Relaxed structures from a DFT study of O at the coincidence interface of Rh(111) with β-Si3N4(0001)

They can include metastable forms and reference structures, such as a clean host or a free molecule. Learned potentials proposed many of the starting structures, and made any amorphous part.

A periodic cell (N96ORh124Si72), relaxed in r2SCAN with the first 67 atoms held:
293
Lattice="13.4368 0 0 -6.7184 11.6366 0 0 0 22.7301" pbc="T T T"
Rh 10.272 2.327 1.402
Rh 6.217 4.758 1.366
Rh -0.51 6.887 1.366
Rh 3.595 9.337 1.402
Rh -5.709 11.634 1.366
Rh -0.433 11.614 1.402
Rh -0.466 2.345 1.535
Rh 4.921 2.306 1.535
Rh 8.904 4.659 1.485
Rh 2.261 6.991 1.535
Rh -1.768 9.264 1.485
Rh 6.298 9.356 1.485
Rh 11.728 0.051 1.618
Rh 7.529 2.377 1.618
Rh 0.896 9.215 1.618
Rh 3.647 0.031 1.661
Rh 8.957 0.002 1.681
Rh 2.267 2.318 1.717
Rh -1.8 4.586 1.661
Rh 0.871 4.637 1.717
Rh 3.578 4.687 1.717
Rh -3.114 6.835 1.651
Rh 4.869 7.025 1.661
Rh 7.474 7.039 1.651
Rh -4.362 9.404 1.651
N 11.208 1.064 20.898
N 2.041 1.397 20.892
N 6.912 1.42 20.898
N 4.489 4.951 20.892
N 0.186 5.294 20.892
N 8.804 5.269 20.897
N -2.246 8.872 20.897
N 6.876 9.138 20.897
N 2.033 9.158 20.898
Si 5.164 1.6 20.961
Si -1.199 2.488 20.961
Si 9.484 3.67 20.998
Si -1.53 5.523 21.014
Si 5.545 6.323 21.014
Si 2.751 7.554 20.961
Si 5.152 9.348 20.998
Si -1.201 10.26 20.998
Si -4.018 11.432 21.014
N -2.229 3.908 21.07
N 4.496 7.736 21.07
N -2.269 11.634 21.07
N 2.239 3.881 22.198
N 8.957 0.002 22.286
Si 10.708 0.246 22.33
Si 7.87 1.396 22.33
Si 1.521 2.25 22.301
N -0.155 2.424 22.279
N 4.697 2.535 22.279
Si 4.01 4.075 22.301
Si 1.185 5.318 22.301
N 2.175 6.682 22.279
N -4.48 7.76 22.282
Si 1.574 10 22.33
N 9.006 2.753 22.417
Si 8.342 6.039 22.371
N 6.59 6.101 22.415
N -1.86 6.539 22.415
Si -2.683 8.087 22.371
Si 7.775 9.152 22.371
N 4.597 10.22 22.417
N -0.169 10.305 22.417
N -4.733 10.638 22.415
Rh 6.291 1.529 3.691
Rh 11.619 1.548 3.695
Rh -3.102 8.518 3.747
Rh 2.253 8.56 3.688
Rh 0.879 1.526 3.771
Rh 3.639 1.545 3.825
Rh 8.96 1.559 3.81
Rh -0.475 3.833 3.831
Rh 4.955 3.874 3.764
Rh 7.61 3.883 3.809
Rh 10.295 3.852 3.807
Rh -1.781 6.19 3.787
Rh 0.886 6.228 3.763
Rh 6.256 6.2 3.792
Rh 8.929 6.181 3.751
Rh 3.562 6.251 3.824
Rh -0.452 8.521 3.797
Rh 4.913 8.553 3.797
Rh 7.61 8.57 3.751
Rh -4.475 10.874 3.79
Rh -1.767 10.862 3.8
Rh 0.888 10.854 3.805
Rh 3.594 10.86 3.814
Rh 6.279 10.86 3.811
Rh 2.239 3.87 3.87
Rh -0.43 5.431 5.944
Rh 4.925 5.4 5.947
Rh -4.477 7.756 5.882
Rh 2.219 0.782 5.95
Rh 4.95 0.787 5.975
Rh 7.622 0.783 5.972
Rh 10.3 0.753 5.998
Rh 12.965 0.772 5.988
Rh 0.872 3.096 6.013
Rh 3.589 3.076 6.009
Rh 6.276 3.083 5.984
Rh 8.969 3.1 6.013
Rh 11.638 3.063 6.001
Rh 2.252 5.434 5.992
Rh 7.606 5.422 5.963
Rh 10.298 5.428 5.963
Rh -1.782 7.751 5.959
Rh 0.907 7.758 5.953
Rh 3.564 7.764 5.985
Rh 6.276 7.759 5.96
Rh -5.82 10.092 5.968
Rh -3.127 10.076 5.963
Rh -0.451 10.09 5.997
Rh 2.224 10.081 5.974
Rh 4.922 10.071 6.012
Rh 3.562 0.026 8.092
Rh 3.587 4.636 8.146
Rh 6.278 4.627 8.132
Rh -1.746 4.674 8.097
Rh 4.927 6.928 8.088
Rh -3.165 7.005 8.13
Rh -0.421 6.996 8.114
Rh 7.665 7.005 8.126
Rh -4.469 9.262 8.13
Rh -5.849 11.635 8.143
Rh 6.271 0.044 8.169
Rh 2.229 2.315 8.161
Rh 10.345 2.307 8.195
Rh 7.643 2.365 8.211
Rh 0.9 4.66 8.15
Rh 8.997 4.67 8.175
Rh 2.229 6.946 8.248
Rh -1.801 9.341 8.191
Rh 0.848 9.304 8.171
Rh 3.545 9.265 8.167
Rh 6.27 9.264 8.174
Rh 2.192 11.602 8.182
Rh 4.934 11.568 8.235
Rh -0.432 2.313 8.284
Rh 4.922 2.334 8.273
Rh 6.348 6.201 10.18
Rh -1.798 6.317 10.189
Rh -4.487 10.808 10.18
O 2.02 11.534 10.187
Rh 2.242 3.866 10.285
Rh 10.518 3.908 10.278
Rh 4.85 8.345 10.269
Rh 2.107 8.531 10.313
Rh -1.814 11.007 10.29
Rh 11.659 1.395 10.38
Rh 6.396 1.617 10.365
Rh 7.649 3.967 10.406
Rh -0.481 8.628 10.395
Rh 6.335 10.781 10.417
Rh 0.951 1.467 10.509
Rh 3.559 1.693 10.51
Rh -0.283 3.817 10.518
Rh 4.976 3.941 10.503
Rh 3.481 6.075 10.506
Rh 0.817 6.205 10.498
Rh 9.002 6.215 10.469
Rh 7.601 8.497 10.479
Rh -3.138 8.567 10.473
Rh 9.019 1.773 10.575
Rh 3.684 10.635 10.63
N 2.085 1.371 12.284
Si 9.315 3.642 12.32
N 4.484 5.007 12.267
N 8.623 5.235 12.273
N 0.129 5.278 12.269
Si -1.596 5.569 12.314
Si 5.592 6.36 12.308
Si 2.834 7.548 12.343
N -2.245 8.728 12.314
N 2.22 9.166 12.307
N 6.928 9.317 12.273
Si 5.203 9.528 12.325
Si -1.172 10.058 12.318
Si -4.022 11.371 12.318
N 11.212 1.233 12.399
N 6.776 1.39 12.384
Si 5.085 1.551 12.372
Si -1.193 2.595 12.373
N 11.076 3.958 12.379
N 4.598 7.842 12.373
N -2.238 11.496 12.376
N 8.95 0.021 13.629
N 2.232 3.897 13.581
Si 1.578 10.034 13.648
Si 10.688 0.259 13.696
Si 7.867 1.401 13.684
Si 1.559 2.289 13.677
Si 3.961 4.097 13.669
Si 1.186 5.291 13.661
Si 8.218 6.146 13.696
N 2.231 6.704 13.735
N 8.918 7.749 13.654
Si -2.783 7.923 13.725
Si 7.912 9.185 13.698
N -0.176 10.137 13.725
N -0.176 2.511 13.773
N 4.623 2.479 13.766
N 8.871 2.835 13.777
N 6.502 6.339 13.775
N -2.054 6.355 13.785
N 4.727 10.315 13.784
N -4.494 10.577 13.78
N 4.484 -0.001 15.144
N 2.007 1.424 15.149
N 4.475 4.918 15.144
N 0.221 5.325 15.139
N 4.466 7.777 15.149
N 2.018 9.192 15.145
N 11.193 1.058 15.181
N 6.923 1.423 15.173
Si 5.182 1.616 15.184
Si -1.202 2.464 15.191
Si 9.431 3.692 15.184
N 11.189 3.878 15.158
N 8.717 5.299 15.159
Si -1.534 5.486 15.192
Si 5.499 6.35 15.189
Si 2.717 7.587 15.171
N -2.247 8.79 15.163
N 6.934 9.194 15.162
Si 5.188 9.391 15.186
Si -1.196 10.204 15.161
Si -3.987 11.454 15.189
N 8.953 0.007 16.593
Si 10.699 0.2 16.606
Si 7.913 1.423 16.6
Si 1.528 2.274 16.595
N -0.222 2.45 16.625
N 4.705 2.471 16.62
N 8.937 2.856 16.631
N 2.234 3.886 16.575
Si 3.982 4.076 16.591
Si 1.195 5.307 16.586
Si 8.242 6.153 16.602
N -2.008 6.347 16.634
N 6.487 6.327 16.628
N 2.22 6.738 16.607
N 8.953 7.761 16.602
Si -2.736 7.952 16.61
Si 7.914 9.18 16.603
Si 1.529 10.036 16.586
N -0.226 10.196 16.612
N 4.711 10.232 16.635
N -4.496 10.613 16.631
N 2 1.413 18.04
N 6.938 1.443 18.047
N 4.494 4.912 18.038
N 0.217 5.327 18.036
N 8.719 5.294 18.047
N -2.226 8.792 18.05
N 1.997 9.176 18.036
N 6.935 9.198 18.049
N 4.475 0.002 18.081
N 11.21 1.032 18.051
Si 5.184 1.612 18.061
Si -1.204 2.466 18.065
Si 9.447 3.692 18.076
N -2.243 3.886 18.088
Si -1.535 5.497 18.085
Si 5.52 6.343 18.084
Si 2.728 7.573 18.055
N 4.478 7.761 18.084
Si 5.184 9.37 18.077
Si -1.201 10.223 18.067
Si -3.993 11.445 18.084
N 8.956 0.002 19.508
Si 10.705 0.185 19.483
Si 7.923 1.425 19.48
Si 1.523 2.271 19.476
N -0.226 2.455 19.495
N 4.706 2.461 19.494
N 8.96 2.846 19.525
N 2.237 3.883 19.488
Si 3.99 4.068 19.475
Si 1.199 5.308 19.473
Si 8.256 6.147 19.492
N 6.506 6.32 19.531
N -2.008 6.36 19.533
N 2.233 6.732 19.489
N -4.48 7.761 19.514
Si -2.733 7.961 19.493
Si 7.909 9.173 19.491
Si 1.522 10.032 19.477
N -0.227 10.22 19.52
N 4.697 10.214 19.527
N -4.503 10.602 19.532

A slab (N96ORh125Si72), relaxed in r2SCAN with the first 67 atoms held:
294
Lattice="13.4368 0 0 -6.7184 11.6366 0 0 0 34" pbc="T T F"
N 11.208 1.063 15.329
N 2.041 1.396 15.323
N 6.912 1.42 15.329
N 4.489 4.951 15.323
N 0.187 5.293 15.323
N 8.804 5.268 15.328
N -2.246 8.872 15.328
N 6.876 9.137 15.328
N 2.033 9.157 15.329
Si 5.164 1.599 15.392
Si -1.199 2.487 15.392
Si 9.484 3.669 15.429
Si -1.53 5.523 15.445
Si 5.546 6.323 15.445
Si 2.751 7.554 15.392
Si 5.152 9.348 15.429
Si -1.201 10.26 15.429
Si -4.018 11.432 15.445
N -2.229 3.907 15.501
N 4.496 7.736 15.501
N -2.269 11.634 15.501
N 2.239 3.88 16.629
N 8.957 0.001 16.717
Si 1.521 2.249 16.732
N -0.155 2.424 16.71
N 4.697 2.535 16.71
Si 4.01 4.074 16.732
Si 1.185 5.317 16.732
N 2.175 6.682 16.71
N -4.48 7.759 16.713
Si 10.708 0.245 16.761
Si 7.87 1.396 16.761
N 9.006 2.753 16.848
Si 8.342 6.039 16.802
N 6.59 6.101 16.846
N -1.86 6.539 16.846
Si -2.683 8.087 16.802
Si 7.775 9.151 16.802
Si 1.574 9.999 16.761
N 4.597 10.22 16.848
N -0.169 10.304 16.848
N -4.733 10.638 16.846
Rh 6.217 4.757 18.527
Rh -0.51 6.887 18.527
Rh -5.709 11.633 18.527
Rh 10.272 2.327 18.563
Rh 8.904 4.658 18.646
Rh -1.767 9.263 18.646
Rh 3.595 9.336 18.563
Rh 6.298 9.356 18.646
Rh -0.433 11.614 18.563
Rh -0.466 2.344 18.696
Rh 4.921 2.306 18.696
Rh 2.261 6.99 18.696
Rh 3.647 0.03 18.823
Rh 8.957 0.001 18.842
Rh 11.728 0.05 18.779
Rh 7.529 2.376 18.779
Rh -1.799 4.586 18.823
Rh -3.114 6.835 18.813
Rh 4.869 7.025 18.823
Rh 7.474 7.038 18.813
Rh 0.896 9.214 18.779
Rh -4.362 9.404 18.813
Rh 2.267 2.317 18.878
Rh 0.871 4.637 18.878
Rh 3.578 4.686 18.878
N 4.478 -0.001 6.502
N -2.242 3.881 6.502
N 4.48 7.76 6.501
N 11.189 1.04 6.701
N 2.023 1.425 6.703
N 6.942 1.415 6.701
N 4.473 4.921 6.703
N 0.221 5.295 6.703
N 8.74 5.308 6.708
N -2.248 8.797 6.707
N 2.022 9.186 6.701
N 6.943 9.173 6.708
Si 5.361 1.446 6.943
Si 12.006 2.394 6.943
Si 2.786 7.801 6.943
Si 2.787 0.041 6.952
Si 9.504 3.922 6.951
Si -1.36 5.326 6.952
Si 5.29 6.275 6.951
Si 5.361 9.204 6.95
Si -1.43 10.151 6.95
N 8.957 0.001 8.094
Si 10.698 0.184 8.064
Si 7.929 1.417 8.064
Si 1.528 2.28 8.065
N 2.239 3.88 8.095
Si 3.98 4.064 8.064
Si 1.209 5.296 8.064
Si 8.245 6.16 8.071
N -4.48 7.759 8.102
Si -2.739 7.942 8.071
Si 7.929 9.175 8.071
Si 1.527 10.039 8.064
N 4.665 2.42 8.159
N -0.239 2.508 8.159
N 9.008 2.833 8.166
N -2.054 6.299 8.169
N 6.48 6.388 8.169
N 2.29 6.712 8.159
N 4.666 10.178 8.166
N -0.239 10.266 8.166
N -4.428 10.59 8.169
N 4.479 0.001 9.572
N 11.226 0.994 9.583
N 1.965 1.417 9.584
N 6.963 1.469 9.583
Si 5.214 1.614 9.627
Si -1.211 2.437 9.627
Si 9.432 3.711 9.637
N -2.241 3.88 9.572
N 4.508 4.875 9.584
N 0.243 5.348 9.584
N 8.683 5.298 9.59
Si -1.506 5.494 9.639
Si 5.508 6.316 9.639
Si 2.713 7.59 9.627
N 4.478 7.759 9.572
N -2.211 8.753 9.59
N 1.964 9.177 9.583
N 6.962 9.227 9.59
Si 5.214 9.372 9.637
Si -1.211 10.194 9.636
Si -4.005 11.467 9.639
N 8.957 0.001 11.034
Si 10.702 0.186 11.025
Si 7.925 1.42 11.025
Si 1.527 2.274 11.025
N 2.239 3.88 11.037
Si 3.985 4.066 11.025
Si 1.204 5.299 11.025
Si 8.246 6.154 11.033
N -4.48 7.759 11.043
Si -2.734 7.946 11.033
Si 7.923 9.177 11.033
Si 1.526 10.035 11.025
N -0.227 2.454 11.051
N 4.706 2.458 11.05
N 8.956 2.85 11.064
N -2.012 6.339 11.067
N 6.493 6.332 11.067
N 2.236 6.729 11.05
N -0.227 10.212 11.064
N 4.707 10.215 11.064
N -4.483 10.606 11.067
N 4.475 -0.001 12.518
N 11.214 1.024 12.472
N 1.994 1.408 12.472
N 6.943 1.444 12.472
Si 5.189 1.607 12.495
Si -1.205 2.462 12.495
Si 9.451 3.693 12.513
N -2.24 3.884 12.518
N 4.502 4.905 12.472
N 0.22 5.327 12.472
N 8.719 5.291 12.48
Si -1.53 5.494 12.521
Si 5.521 6.337 12.521
Si 2.732 7.572 12.495
N 4.481 7.757 12.518
N -2.224 8.787 12.48
N 1.996 9.172 12.472
N 6.939 9.199 12.48
Si 5.189 9.364 12.513
Si -1.205 10.22 12.513
Si -3.993 11.446 12.521
N 8.957 0.001 13.94
Si 10.706 0.185 13.911
Si 7.924 1.424 13.911
Si 1.523 2.269 13.908
N -0.227 2.453 13.925
N 4.707 2.458 13.925
N 2.239 3.88 13.927
Si 3.992 4.066 13.908
Si 1.202 5.305 13.908
Si 8.258 6.146 13.924
N 2.236 6.729 13.924
N -4.48 7.759 13.947
Si -2.733 7.96 13.924
Si 7.91 9.171 13.924
Si 1.524 10.032 13.911
N 8.962 2.843 13.956
N 6.508 6.32 13.964
N -2.008 6.358 13.964
N -0.225 10.221 13.956
N 4.698 10.213 13.956
N -4.502 10.6 13.964
Rh 6.286 1.524 20.849
Rh 11.618 1.545 20.849
Rh 2.248 8.557 20.849
Rh 0.89 1.525 20.922
Rh 4.949 3.885 20.921
Rh 0.876 6.216 20.922
Rh 8.923 6.185 20.914
Rh -3.104 8.508 20.913
Rh 4.916 8.555 20.95
Rh 7.618 8.57 20.912
Rh 3.631 1.54 20.979
Rh 8.953 1.556 20.96
Rh -0.483 3.835 20.981
Rh 2.237 3.871 21.032
Rh 7.602 3.889 20.966
Rh 10.286 3.851 20.954
Rh -1.787 6.182 20.963
Rh 3.563 6.25 20.976
Rh 6.25 6.203 20.963
Rh -0.455 8.508 20.964
Rh 0.89 10.849 20.958
Rh -4.468 10.873 20.963
Rh -1.766 10.855 20.953
Rh 3.593 10.86 20.962
Rh 6.292 10.864 20.966
Rh -0.44 0.77 23.136
Rh 2.244 0.773 23.149
Rh 4.942 0.772 23.14
Rh 7.615 0.776 23.131
Rh 10.303 0.762 23.129
Rh 6.263 3.102 23.131
Rh 8.942 3.107 23.144
Rh 11.642 3.084 23.144
Rh -0.446 5.423 23.144
Rh 4.92 5.428 23.149
Rh 7.592 5.438 23.149
Rh 10.289 5.415 23.131
Rh 0.889 7.747 23.134
Rh 3.574 7.766 23.141
Rh 6.269 7.768 23.128
Rh 8.957 7.751 23.093
Rh -3.122 10.074 23.128
Rh -0.449 10.067 23.145
Rh 2.232 10.076 23.127
Rh 4.94 10.084 23.143
Rh 0.889 3.097 23.164
Rh 3.585 3.088 23.165
Rh 2.245 5.435 23.165
Rh -1.791 7.732 23.152
Rh -5.807 10.09 23.155
Rh 0.889 0 25.323
Rh 8.962 -0.001 25.321
Rh 11.638 0.006 25.332
Rh -0.466 2.32 25.319
Rh 2.24 2.32 25.337
Rh 4.935 2.314 25.31
Rh 7.618 2.316 25.331
Rh 10.291 2.32 25.275
Rh -1.801 4.635 25.333
Rh 0.896 4.646 25.332
Rh 3.58 4.65 25.33
Rh 6.266 4.643 25.318
Rh 8.956 4.639 25.327
Rh -3.144 6.968 25.296
Rh -0.446 6.975 25.323
Rh 2.24 6.987 25.306
Rh 4.924 6.984 25.318
Rh 7.616 6.984 25.297
Rh -4.472 9.298 25.297
Rh -1.79 9.299 25.318
Rh 0.9 9.306 25.323
Rh 3.583 9.309 25.297
Rh 6.271 9.307 25.32
Rh -3.128 11.626 25.321
Rh -0.441 11.629 25.303
Rh 0.894 1.545 27.48
Rh 3.586 1.538 27.475
Rh 6.269 1.542 27.477
Rh -0.409 3.894 27.473
Rh 2.251 3.874 27.489
Rh 4.914 3.873 27.473
Rh 7.566 3.899 27.469
Rh -1.792 6.204 27.463
Rh 0.9 6.212 27.471
Rh 3.584 6.208 27.473
Rh 6.266 6.21 27.458
Rh 8.957 6.204 27.464
Rh -3.138 8.532 27.458
Rh -0.451 8.528 27.475
Rh 2.237 8.521 27.469
Rh 4.932 8.522 27.473
Rh 7.619 8.527 27.458
Rh 3.582 10.815 27.461
Rh -4.475 10.854 27.459
Rh -1.798 10.852 27.474
Rh 0.898 10.857 27.474
Rh 6.273 10.857 27.483
Rh 8.91 1.521 27.553
Rh 11.683 1.518 27.554
Rh 10.297 3.922 27.55
O 10.298 2.323 28.706

A slab (N96ORh125Si72), relaxed in r2SCAN with the first 67 atoms held:
294
Lattice="13.4368 0 0 -6.7184 11.6366 0 0 0 34" pbc="T T F"
N 11.208 1.063 15.329
N 2.041 1.396 15.323
N 6.912 1.42 15.329
N 4.489 4.951 15.323
N 0.187 5.293 15.323
N 8.804 5.268 15.328
N -2.246 8.872 15.328
N 6.876 9.137 15.328
N 2.033 9.157 15.329
Si 5.164 1.599 15.392
Si -1.199 2.487 15.392
Si 9.484 3.669 15.429
Si -1.53 5.523 15.445
Si 5.546 6.323 15.445
Si 2.751 7.554 15.392
Si 5.152 9.348 15.429
Si -1.201 10.26 15.429
Si -4.018 11.432 15.445
N -2.229 3.907 15.501
N 4.496 7.736 15.501
N -2.269 11.634 15.501
N 2.239 3.88 16.629
N 8.957 0.001 16.717
Si 1.521 2.249 16.732
N -0.155 2.424 16.71
N 4.697 2.535 16.71
Si 4.01 4.074 16.732
Si 1.185 5.317 16.732
N 2.175 6.682 16.71
N -4.48 7.759 16.713
Si 10.708 0.245 16.761
Si 7.87 1.396 16.761
N 9.006 2.753 16.848
Si 8.342 6.039 16.802
N 6.59 6.101 16.846
N -1.86 6.539 16.846
Si -2.683 8.087 16.802
Si 7.775 9.151 16.802
Si 1.574 9.999 16.761
N 4.597 10.22 16.848
N -0.169 10.304 16.848
N -4.733 10.638 16.846
Rh 6.217 4.757 18.527
Rh -0.51 6.887 18.527
Rh -5.709 11.633 18.527
Rh 10.272 2.327 18.563
Rh 8.904 4.658 18.646
Rh -1.767 9.263 18.646
Rh 3.595 9.336 18.563
Rh 6.298 9.356 18.646
Rh -0.433 11.614 18.563
Rh -0.466 2.344 18.696
Rh 4.921 2.306 18.696
Rh 2.261 6.99 18.696
Rh 3.647 0.03 18.823
Rh 8.957 0.001 18.842
Rh 11.728 0.05 18.779
Rh 7.529 2.376 18.779
Rh -1.799 4.586 18.823
Rh -3.114 6.835 18.813
Rh 4.869 7.025 18.823
Rh 7.474 7.038 18.813
Rh 0.896 9.214 18.779
Rh -4.362 9.404 18.813
Rh 2.267 2.317 18.878
Rh 0.871 4.637 18.878
Rh 3.578 4.686 18.878
N 4.478 -0.001 6.502
N -2.242 3.881 6.502
N 4.48 7.76 6.502
N 11.188 1.039 6.701
N 2.023 1.425 6.703
N 6.942 1.414 6.701
N 4.473 4.92 6.703
N 0.221 5.294 6.703
N 8.74 5.308 6.708
N -2.248 8.796 6.708
N 2.022 9.186 6.701
N 6.943 9.172 6.708
Si 5.361 1.446 6.944
Si 12.006 2.394 6.944
Si 2.786 7.801 6.944
Si 2.787 0.04 6.952
Si 9.503 3.922 6.95
Si -1.36 5.325 6.952
Si 5.29 6.274 6.952
Si 5.362 9.204 6.95
Si -1.43 10.15 6.95
N 8.957 0.001 8.096
Si 10.698 0.184 8.064
Si 7.929 1.417 8.064
Si 1.528 2.28 8.065
N 2.239 3.88 8.097
Si 3.98 4.064 8.065
Si 1.209 5.296 8.065
Si 8.245 6.16 8.071
N -4.48 7.759 8.104
Si -2.739 7.942 8.071
Si 7.929 9.175 8.071
Si 1.527 10.039 8.064
N 4.666 2.42 8.159
N -0.239 2.508 8.159
N 9.008 2.833 8.166
N -2.054 6.299 8.169
N 6.48 6.388 8.169
N 2.289 6.712 8.159
N 4.666 10.178 8.166
N -0.239 10.266 8.166
N -4.428 10.59 8.169
N 4.478 0.001 9.573
N 11.226 0.994 9.583
N 1.965 1.417 9.585
N 6.963 1.469 9.583
Si 5.214 1.614 9.627
Si -1.211 2.436 9.627
Si 9.432 3.71 9.637
N -2.241 3.88 9.573
N 4.508 4.875 9.585
N 0.243 5.348 9.585
N 8.683 5.297 9.59
Si -1.506 5.494 9.64
Si 5.509 6.316 9.64
Si 2.713 7.59 9.627
N 4.479 7.759 9.573
N -2.211 8.752 9.59
N 1.964 9.177 9.583
N 6.962 9.227 9.59
Si 5.214 9.372 9.637
Si -1.211 10.194 9.637
Si -4.005 11.467 9.64
N 8.957 0.001 11.035
Si 10.702 0.186 11.025
Si 7.925 1.42 11.025
Si 1.527 2.274 11.025
N 2.239 3.88 11.038
Si 3.985 4.066 11.026
Si 1.204 5.299 11.025
Si 8.246 6.154 11.033
N -4.48 7.759 11.045
Si -2.735 7.946 11.033
Si 7.923 9.177 11.033
Si 1.526 10.034 11.025
N -0.227 2.454 11.051
N 4.707 2.458 11.051
N 8.956 2.849 11.064
N -2.013 6.338 11.068
N 6.493 6.333 11.068
N 2.237 6.728 11.051
N -0.227 10.213 11.064
N 4.706 10.214 11.064
N -4.483 10.606 11.068
N 4.475 -0.001 12.518
N 11.214 1.024 12.472
N 1.995 1.408 12.473
N 6.943 1.444 12.472
Si 5.189 1.607 12.495
Si -1.205 2.461 12.495
Si 9.451 3.693 12.513
N -2.24 3.884 12.518
N 4.502 4.904 12.473
N 0.22 5.328 12.473
N 8.719 5.291 12.48
Si -1.53 5.494 12.521
Si 5.521 6.337 12.521
Si 2.732 7.572 12.495
N 4.481 7.757 12.518
N -2.223 8.787 12.48
N 1.996 9.172 12.472
N 6.939 9.199 12.48
Si 5.189 9.364 12.513
Si -1.205 10.22 12.513
Si -3.993 11.446 12.521
N 8.957 0.001 13.941
Si 10.706 0.185 13.911
Si 7.924 1.423 13.911
Si 1.523 2.269 13.908
N -0.227 2.453 13.925
N 4.707 2.458 13.925
N 2.239 3.88 13.927
Si 3.992 4.066 13.908
Si 1.202 5.305 13.908
Si 8.258 6.146 13.924
N 2.236 6.729 13.924
N -4.48 7.759 13.948
Si -2.733 7.96 13.924
Si 7.91 9.171 13.924
Si 1.524 10.032 13.911
N 8.962 2.843 13.957
N 6.509 6.319 13.964
N -2.009 6.358 13.964
N -0.225 10.221 13.956
N 4.697 10.213 13.956
N -4.502 10.599 13.964
Rh 6.285 1.526 20.847
Rh 2.248 8.557 20.85
Rh 0.888 1.524 20.926
Rh 11.621 1.543 20.852
Rh 4.945 3.884 20.922
Rh 0.875 6.217 20.921
Rh 8.921 6.184 20.91
Rh -3.104 8.508 20.912
Rh 4.914 8.56 20.95
Rh 7.618 8.572 20.913
Rh 3.626 1.535 20.98
Rh 8.956 1.552 20.96
Rh -0.479 3.835 20.981
Rh 10.291 3.85 20.954
Rh 2.232 3.87 21.032
Rh 7.595 3.889 20.963
Rh -1.786 6.183 20.962
Rh 6.249 6.205 20.96
Rh 3.563 6.25 20.975
Rh -0.454 8.508 20.963
Rh 0.888 10.848 20.958
Rh -4.468 10.873 20.965
Rh -1.768 10.854 20.953
Rh 3.593 10.857 20.963
Rh 6.291 10.863 20.971
Rh -0.44 0.773 23.136
Rh 4.942 0.773 23.14
Rh 7.616 0.776 23.128
Rh 10.299 0.77 23.136
Rh 3.596 3.097 23.147
Rh 6.266 3.103 23.135
Rh 8.935 3.112 23.125
Rh -0.45 5.419 23.148
Rh 4.92 5.428 23.148
Rh 10.287 5.414 23.13
Rh -1.792 7.732 23.15
Rh 0.89 7.745 23.131
Rh 3.575 7.765 23.139
Rh 6.267 7.757 23.112
Rh 8.955 7.75 23.091
Rh -3.124 10.074 23.131
Rh -0.45 10.068 23.143
Rh 2.234 10.079 23.129
Rh 2.247 0.778 23.156
Rh 0.891 3.099 23.175
Rh 11.632 3.082 23.151
Rh 2.246 5.432 23.164
Rh 7.594 5.434 23.152
Rh -5.81 10.085 23.163
Rh 4.94 10.082 23.155
Rh 0.89 -0.001 25.316
Rh 11.644 0 25.317
Rh -0.459 2.317 25.31
Rh 4.928 2.317 25.309
Rh 7.614 2.317 25.32
Rh 10.303 2.312 25.324
Rh -1.8 4.642 25.324
Rh 0.894 4.645 25.339
Rh 3.577 4.645 25.334
Rh 6.266 4.643 25.322
Rh 8.954 4.644 25.316
Rh -3.147 6.97 25.293
Rh -0.444 6.977 25.319
Rh 2.242 6.985 25.306
Rh 4.927 6.987 25.321
Rh 7.61 6.99 25.294
Rh -4.474 9.297 25.301
Rh -1.79 9.299 25.316
Rh 0.899 9.303 25.319
Rh 3.584 9.31 25.304
Rh 6.27 9.319 25.342
Rh -3.13 11.628 25.322
Rh -0.444 11.629 25.299
Rh 2.239 11.63 25.311
Rh 2.232 2.314 25.358
Rh 3.578 1.539 27.48
Rh 6.269 1.542 27.469
Rh 8.962 1.541 27.469
Rh -0.456 3.928 27.477
Rh 2.234 3.867 27.49
Rh 4.931 3.876 27.473
Rh 7.604 3.878 27.476
Rh 10.3 3.869 27.472
Rh -1.798 6.212 27.458
Rh 0.901 6.211 27.472
Rh 3.582 6.207 27.478
Rh 6.271 6.197 27.457
Rh 8.956 6.204 27.458
Rh -3.138 8.517 27.46
Rh -0.45 8.527 27.473
Rh 2.238 8.521 27.47
Rh 4.928 8.54 27.472
Rh 7.613 8.537 27.459
Rh -4.431 10.831 27.459
Rh 3.527 10.833 27.47
Rh -1.782 10.858 27.473
Rh 0.886 10.859 27.469
Rh 0.916 1.561 27.565
Rh 11.612 1.565 27.566
Rh 6.269 10.824 27.568
O 12.977 0.77 28.758
